Relaxed structures: Nb3Al on amorphous SiO2

The learned potential PET-MAD made the oxide and the electrode by melting and quenching. DFT then relaxed the atoms toward forces of 0.1 eV/Å.

A periodic stack of oxide and electrode (Al17Nb52O68Si34), relaxed in r2SCAN:
171
Lattice="10.5 0 0 0 10.5 0 0 0 25.1511" pbc="T T T"
O 8.889 3.105 0.237
Si 6.294 5.21 0.331
Si 3.545 6.297 0.533
Si 0.027 7.464 0.722
O 5.065 10.018 0.68
O 7.648 10.243 0.67
Si 3.743 0.489 0.838
O 5.099 6.126 0.843
O 8.914 7.509 0.835
O 2.798 4.892 0.896
O 0.451 5.896 0.861
O 2.465 10.034 1.062
O 0.727 3.212 1.287
O 7.486 5.287 1.417
Si 1.327 4.715 1.54
O 3.068 7.457 1.527
Si 9.693 2.732 1.581
O 0.717 8.356 1.905
O 9.464 1.152 1.972
O 3.797 1.591 2.035
Si 8.13 6.657 1.956
Si 2.292 8.768 2.032
Si 7.996 0.409 2.115
O 7 1.64 2.465
O 6.928 7.526 2.566
O 9.162 3.644 2.82
O 9.266 6.401 3.074
O 5.302 3.497 3.236
O 1.369 4.858 3.162
O 7.79 9.848 3.342
Si 4.096 2.357 3.439
O 2.992 9.272 3.41
Si 6.419 2.388 3.776
Si 7.028 8.483 3.859
O 2.734 2.855 4.172
O 5.16 1.46 4.386
Si 9.071 3.681 4.431
O 5.49 8.608 4.36
Si 1.556 3.947 4.489
Si 3.859 8.603 4.628
O 7.675 2.847 4.729
Si 9.284 6.669 4.665
O 3.086 7.163 4.764
O 0.1 3.226 4.904
O 8.075 7.754 4.929
O 0.296 7.017 5.105
O 8.8 5.14 5.194
O 1.914 5 5.682
Si 1.832 6.713 5.779
O 3.665 9.418 6.003
Al 4.28 0.079 7.205
Nb 7.817 5.001 7.481
Nb 0.151 2.648 7.988
Al 4.996 4.214 8.037
Nb 2.9 7.882 7.977
Al 6.993 10.491 8.02
Nb 2.315 5.199 8.101
Al 0.243 7.88 8.148
Al 9.525 10.337 8.318
Nb 2.699 2.58 8.62
Nb 7.927 7.829 8.719
Nb 1.923 10.471 8.657
Nb 8.233 2.561 8.969
Nb 9.7 5.356 9.063
Nb 5.301 1.678 9.354
Nb 4.688 6.638 9.442
Nb 5.02 9.433 9.586
Nb 6.891 4.873 9.983
Nb 0.202 1.25 10.367
Nb 1.608 6.549 10.444
Nb 9.788 8.578 10.588
Nb 0.85 3.982 10.678
Nb 3.847 4.211 10.659
Nb 7.976 0.205 10.763
Nb 2.409 9.158 10.796
Nb 6.785 7.733 11.132
Nb 3.189 1.403 11.298
Al 9.037 6.068 11.653
Nb 6.179 2.381 11.813
Nb 8.828 3.031 11.854
Nb 5.461 10.203 12.071
Nb 4.036 7.513 12.187
Nb 6.018 5.298 12.381
Al 2.453 5.367 12.834
Nb 0.151 0.268 12.858
Nb 0.986 7.79 12.927
Nb 1.287 2.792 12.958
Nb 8.605 8.653 13.071
Al 7.779 0.876 13.537
Al 4.056 3.188 13.52
Al 3.032 9.85 13.53
Al 9.864 4.793 13.735
Nb 7.028 3.515 14.33
Nb 5.642 8.541 14.403
Nb 5.202 0.944 14.726
Al 7.517 6.368 14.697
Nb 9.856 2.272 14.842
Nb 4.739 5.622 14.768
Nb 2.787 7.32 15.067
Nb 2.284 1.504 15.273
Nb 1.596 4.657 15.27
Nb 0.762 9.573 15.306
Nb 10.193 6.998 15.419
Nb 8.192 9.384 15.532
Nb 3.687 9.669 16.342
Nb 7.198 1.938 16.438
Nb 4.006 3.512 16.359
Nb 9.203 4.406 16.419
Al 6.507 4.776 16.853
Nb 5.206 7.291 16.87
Al 1.038 2.998 17.245
Al 8.062 6.969 17.293
Nb 6.406 9.811 17.293
Nb 9.629 1.052 17.4
Al 1.988 8.035 17.58
Nb 4.331 1.444 17.711
Al 9.965 8.722 17.678
Nb 0.419 5.915 17.766
Nb 1.456 0.215 17.961
O 6.37 1.264 18.565
O 2.796 1.036 19.284
O 8.708 1.493 19.489
Si 6.197 8.759 19.674
Si 10.304 1.79 19.824
O 5.744 7.157 19.761
Si 7.16 1.683 19.95
O 1.077 5.668 20.008
O 4.537 2.497 20.162
O 6.886 3.223 20.405
O 10.226 3.34 20.496
Si 3.116 1.871 20.608
O 5.207 9.573 20.838
O 2.236 3.203 20.866
Si 1.001 4.216 20.91
O 4.939 5.022 20.873
O 7.448 8.814 20.893
O 0.283 0.872 21.106
Si 5.429 3.513 21.053
Si 5.81 6.356 21.158
O 6.976 0.874 21.359
Si 1.278 6.555 21.45
O 7.301 5.854 21.593
O 2.72 7.218 21.623
O 0.209 7.712 21.759
Si 6.538 9.85 21.773
O 3.249 0.978 21.914
O 1.107 5.131 22.272
O 5.166 7.227 22.375
O 5.112 3.117 22.601
Si 10.471 0.67 22.678
Si 3.684 7.643 22.863
O 9.511 9.869 22.893
Si 8.032 5.949 23.036
Si 9.931 8.302 23.07
O 9.967 2.11 23.236
O 7.518 3.004 23.195
O 8.613 7.425 23.222
O 3.488 9.207 23.25
Si 2.894 0.22 23.276
O 9.195 4.821 23.322
O 1.3 0.21 23.449
O 6.477 9.635 23.402
Si 8.976 3.267 23.78
Si 6.071 2.817 23.857
O 6.858 5.806 24.112
O 3.295 6.729 24.147
O 0.367 8.049 24.392
O 3.469 1.104 24.512
O 6.072 1.378 24.491
Si 6.341 10.36 24.857
O 5.755 3.741 25.144

A periodic stack of oxide and electrode (Al17Nb52O68Si34), relaxed in r2SCAN:
171
Lattice="10.5 0 0 0 10.5 0 0 0 27.1007" pbc="T T T"
O 0.409 5.419 0.029
O 4.289 2.851 0.072
Si 7.307 8.989 0.11
O 2.24 7.279 0.344
O 6.873 7.461 0.438
O 5.362 5.248 0.703
Si 3.357 8.333 0.851
Si 5.131 3.708 1.136
O 6.608 3.056 1.295
O 9.276 3.77 1.282
Si 0.155 4.626 1.409
Si 5.867 6.628 1.385
O 7.177 9.903 1.432
O 4.556 7.551 1.61
O 1.485 3.739 1.672
O 2.745 9.392 1.888
Si 8.038 3.073 2.07
O 8.465 1.546 2.346
O 2.517 1.482 2.408
O 4.13 3.636 2.421
Si 2.606 3.076 2.631
O 10.465 5.674 2.626
Si 7.859 0.096 2.71
O 6.684 6.241 2.738
Si 2.474 10.489 3.021
O 9.034 9.621 3.209
O 7.752 3.876 3.45
O 1.044 10.167 3.667
O 6.761 0.292 3.884
Si 7.321 5.354 3.942
Si 10.247 6.219 4.129
O 2.26 3.47 4.158
O 0.103 7.78 4.196
Si 10.278 9.343 4.192
O 3.583 10.432 4.195
O 8.677 6.025 4.541
O 4.732 7.49 4.788
O 6.133 5.19 5.053
O 0.827 5.5 5.102
O 10.498 1.831 5.207
Si 2.058 4.501 5.385
Si 6.615 0.302 5.492
Si 4.865 6.045 5.561
O 3.478 5.245 5.662
O 9.889 9.829 5.699
Si 3.755 0.282 5.763
O 5.21 1.031 5.891
O 6.471 9.244 6.004
O 7.943 1.026 6.125
Si 9.555 0.843 6.171
Si 5.123 8.351 6.153
O 2.469 1.091 6.297
Si 1.148 2.022 6.396
O 3.9 9.344 6.545
O 1.622 3.54 6.625
O 5.296 6.886 6.973
O 0.017 1.373 7.466
Al 7.48 3.164 9.004
Nb 6.098 6.155 9.076
Al 9.948 9.249 9.493
Nb 9.804 1.612 9.639
Al 4.674 3.546 9.581
Al 1.267 5.783 9.609
Nb 7.322 10.434 9.559
Nb 2.313 8.632 9.767
Al 5.157 8.558 9.991
Nb 9.312 4.968 10.134
Nb 4.194 0.742 10.351
Nb 1.774 3.198 10.386
Nb 3.642 6.192 10.62
Nb 7.865 7.703 10.566
Nb 6.679 4.739 11.098
Nb 1.121 0.262 11.315
Nb 6.542 1.94 11.271
Nb 0.252 7.493 11.479
Nb 9.01 10.341 11.854
Nb 9.441 2.94 12
Nb 3.359 9.036 12.106
Nb 6.309 9.769 12.123
Nb 3.948 3.996 12.198
Nb 5.764 6.933 12.411
Nb 0.913 4.848 12.64
Al 8.669 5.947 12.618
Nb 4.286 1.252 12.924
Al 1.689 2.31 12.995
Nb 2.554 6.8 13.174
Nb 6.285 3.755 13.642
Al 0.799 9.005 13.612
Nb 8.341 8.499 13.705
Al 7.502 1.16 13.812
Nb 10.099 0.865 14.172
Nb 4.96 8.982 14.428
Nb 8.782 3.915 14.505
Al 4.648 5.843 14.718
Nb 2.497 0.424 14.86
Nb 3.427 3.396 14.908
Nb 10.184 6.711 14.869
Nb 7.37 6.308 15.193
Nb 0.556 3.022 15.449
Nb 5.384 1.365 15.475
Al 1.892 5.526 15.483
Nb 2.538 8.178 15.996
Nb 10.275 9.095 16.213
Nb 7.334 9.796 16.197
Nb 8.453 1.858 16.478
Nb 6.197 3.942 16.561
Nb 5.543 7.69 16.647
Nb 0.909 0.843 16.984
Nb 9.187 4.861 17.052
Nb 4.242 10.099 17.266
Nb 3.355 2.286 17.379
Nb 3.85 5.434 17.373
Al 1.422 4.236 17.647
Nb 8.553 7.632 17.741
Nb 6.252 1.303 18.148
Nb 1.095 6.913 18.068
Al 8.888 10.49 18.487
Nb 6.552 6.069 18.602
Nb 10.337 2.452 18.701
Al 3.733 7.74 18.727
Nb 1.73 9.625 18.754
Al 6.375 9.084 18.864
Nb 7.945 3.395 18.968
Al 5 3.578 19.157
Al 4.008 0.811 19.639
Nb 2.774 5.162 19.653
O 9.71 7.101 19.793
Si 10.129 8.808 19.908
O 7.888 5.187 20.159
O 2.55 0.324 20.645
Si 9.141 5.949 20.815
O 0.834 2.472 20.901
O 10.461 5.005 21.155
O 9.699 8.999 21.53
Si 1.702 1.234 21.642
Si 0.037 3.561 21.864
O 9.051 3.021 22.048
O 8.661 6.502 22.252
O 0.613 0.478 22.564
O 2.764 2.033 22.585
O 6.541 2.68 22.573
O 8.437 0.552 22.685
Si 9.757 10.081 22.694
Si 8.047 2.081 22.896
O 3.46 7.164 22.904
O 6.29 7.458 22.951
O 3.27 4.585 23.245
O 0.829 3.616 23.283
Si 7.571 6.559 23.423
Si 2.39 3.257 23.57
Si 4.855 7.664 23.65
O 7.013 5.096 23.822
Si 6.64 3.546 23.992
Si 3.282 5.983 24.062
O 4.68 9.175 24.153
O 9.762 9.405 24.155
O 7.968 2.661 24.452
O 8.293 7.248 24.698
O 4.651 6.502 24.83
O 5.334 3.386 24.895
O 2.745 2.812 25.079
O 2.089 5.919 25.133
Si 9.392 8.304 25.258
O 4.546 0.913 25.423
Si 4.23 2.462 25.627
Si 4.848 9.857 25.605
O 0.261 7.601 25.694
O 6.363 9.644 26.085
Si 1.26 6.561 26.375
O 8.797 8.987 26.604
O 3.858 9.175 26.671

A periodic stack of oxide and electrode (Al17Nb52O68Si34), relaxed in r2SCAN:
171
Lattice="10.5 0 0 0 10.5 0 0 0 27.6935" pbc="T T T"
O 5.496 1.655 0.092
O 3.328 0.595 1.096
Si 9.843 7.8 1.147
O 8.388 8.511 1.179
Si 6.893 9.095 1.183
Si 5.999 1.537 1.606
O 0.36 8.968 1.558
O 6.734 0.117 1.822
O 6.648 2.963 2.107
O 6.112 8.01 2.083
O 1.226 0.714 2.343
O 10.094 6.603 2.251
Si 2.818 1.074 2.609
O 4.659 1.897 2.643
O 4.409 4.652 2.671
O 2.16 6.264 2.849
Si 0.317 9.996 2.775
Si 5.344 3.393 3.043
O 9.331 0.041 3.204
O 0.539 4.357 3.435
Si 0.636 5.965 3.355
O 2.376 2.431 3.514
Si 3.525 5.747 3.558
Si 5.943 7.586 3.606
O 3.331 10.381 3.637
O 4.447 7.045 3.777
O 0.842 9.241 4.13
Si 1.043 3.056 4.262
O 6.971 6.492 4.261
O 10.139 2.228 4.356
O 5.836 3.48 4.546
O 6.146 8.923 4.516
Si 9.194 0.94 4.558
O 7.61 1.126 4.881
O 0.398 6.46 4.902
O 3.163 5.102 4.965
Si 3.59 10.411 5.212
O 4.845 0.953 5.384
Si 0.71 9.743 5.664
O 9.886 0.157 5.812
O 1.535 3.32 5.821
Si 6.387 0.986 5.938
Si 7.212 6.365 5.886
O 2.128 0.041 5.999
O 4.11 9.088 6.044
Si 5.75 3.672 6.147
Si 5.724 8.822 6.09
O 8.723 6.769 6.227
O 6.71 4.931 6.42
Si 10.337 6.907 6.362
Si 2.754 4.441 6.452
O 4.206 3.514 6.587
O 6.207 7.411 6.637
O 0.427 8.451 6.6
O 6.441 2.341 6.835
O 6.501 10.088 6.8
O 0.277 6.33 7.81
Nb 0.985 2.948 8.187
Nb 3.091 9.785 8.434
Nb 3.565 2.401 8.689
Al 8.765 3.613 8.724
Nb 2.004 5.26 8.765
Nb 1.064 8.339 9.045
Nb 5.617 9.748 9.209
Nb 6.423 2.351 9.303
Al 3.845 7.259 9.358
Al 4.636 4.692 9.472
Nb 9.172 0.972 9.705
Nb 9.759 6.027 9.943
Al 8.041 8.408 9.879
Nb 1.263 0.811 9.997
Nb 7.136 5.563 10.343
Al 10.494 3.385 10.693
Nb 4.131 0.826 10.868
Nb 2.544 3.408 11.236
Nb 7.158 0.299 11.274
Nb 1.42 6.399 11.256
Nb 2.835 8.958 11.258
Al 7.997 3.056 11.427
Nb 10.289 9.118 11.384
Nb 5.611 8.241 11.503
Nb 5.364 3.067 11.584
Nb 4.209 5.821 11.984
Nb 7.986 7.098 12.311
Nb 9.788 1.328 12.474
Al 2.089 0.889 12.658
Nb 9.639 4.828 12.861
Nb 6.599 4.789 13.38
Nb 0.138 7.211 13.573
Nb 3.075 7.776 13.614
Nb 8.297 9.388 13.65
Nb 4.718 10.381 13.553
Al 2.038 5.092 13.691
Nb 3.932 2.931 13.793
Nb 6.983 1.725 13.93
Nb 0.713 2.76 14.151
Al 5.884 7.914 14.207
Nb 0.951 9.516 14.316
Nb 4.414 5.798 15.01
Al 8.665 3.519 15.178
Nb 7.9 6.344 15.32
Nb 9.378 0.677 15.459
Al 2.26 1.017 15.484
Nb 4.955 1.366 15.942
Nb 0.191 5.161 15.9
Nb 9.773 8.231 16.063
Nb 3.87 9.27 16.122
Nb 6.975 9.616 16.13
Nb 2.813 3.63 16.171
Nb 6.035 4.032 16.157
Nb 2.071 7.032 16.216
Al 5.719 7.187 17.043
Nb 0.131 2.398 17.063
Nb 7.523 1.978 17.23
Nb 8.681 4.909 17.619
Nb 1.039 9.784 17.616
Al 3.908 5.5 17.892
Al 8.112 7.611 18.015
Nb 3.047 1.128 18.077
Al 0.301 6.795 18.299
Nb 8.806 10.397 18.342
Al 5.552 10.497 18.284
Nb 4.883 2.827 18.36
Nb 1.517 4.19 18.384
Nb 3.181 8.206 18.466
Al 0.644 1.393 19.421
Si 0.94 9.267 20.198
O 8.357 10.18 20.283
O 0.778 0.398 21.046
O 7.585 7.74 20.995
O 2.376 8.779 21.004
O 10.224 8.544 21.129
Si 8.654 8.981 21.303
O 5.8 5.742 21.641
O 3.242 6.356 21.584
O 4.975 8.258 21.598
Si 6.292 7.295 21.863
Si 3.388 7.945 21.927
O 1.463 2.49 22.248
O 3.76 3.891 22.227
Si 4.347 5.399 22.301
Si 0.986 0.968 22.549
O 8.34 9.368 22.878
Si 2.424 3.498 23.07
O 6.715 7.441 23.431
O 1.599 4.83 23.526
O 3.144 8.066 23.539
O 1.962 0.089 23.554
O 10.233 0.815 23.621
O 4.466 5.837 23.876
Si 7.538 8.667 24.098
O 2.845 2.721 24.421
Si 0.77 0.104 24.72
Si 3.728 7.048 24.676
O 6.453 9.623 24.869
Si 1.332 5.392 25.037
O 0.075 6.417 25.003
O 8.557 8.103 25.232
O 0.415 9.165 25.373
O 2.568 6.318 25.545
Si 10.062 7.79 25.717
O 4.646 7.884 25.707
O 1.089 1.255 25.836
Si 2.013 2.61 25.807
O 1.209 4.034 25.971
Si 5.388 9.28 26.052
O 4.252 10.434 26.312
O 3.133 2.377 26.936
O 10.128 7.417 27.3
Si 4.003 1.106 27.414
O 6.24 9.107 27.418
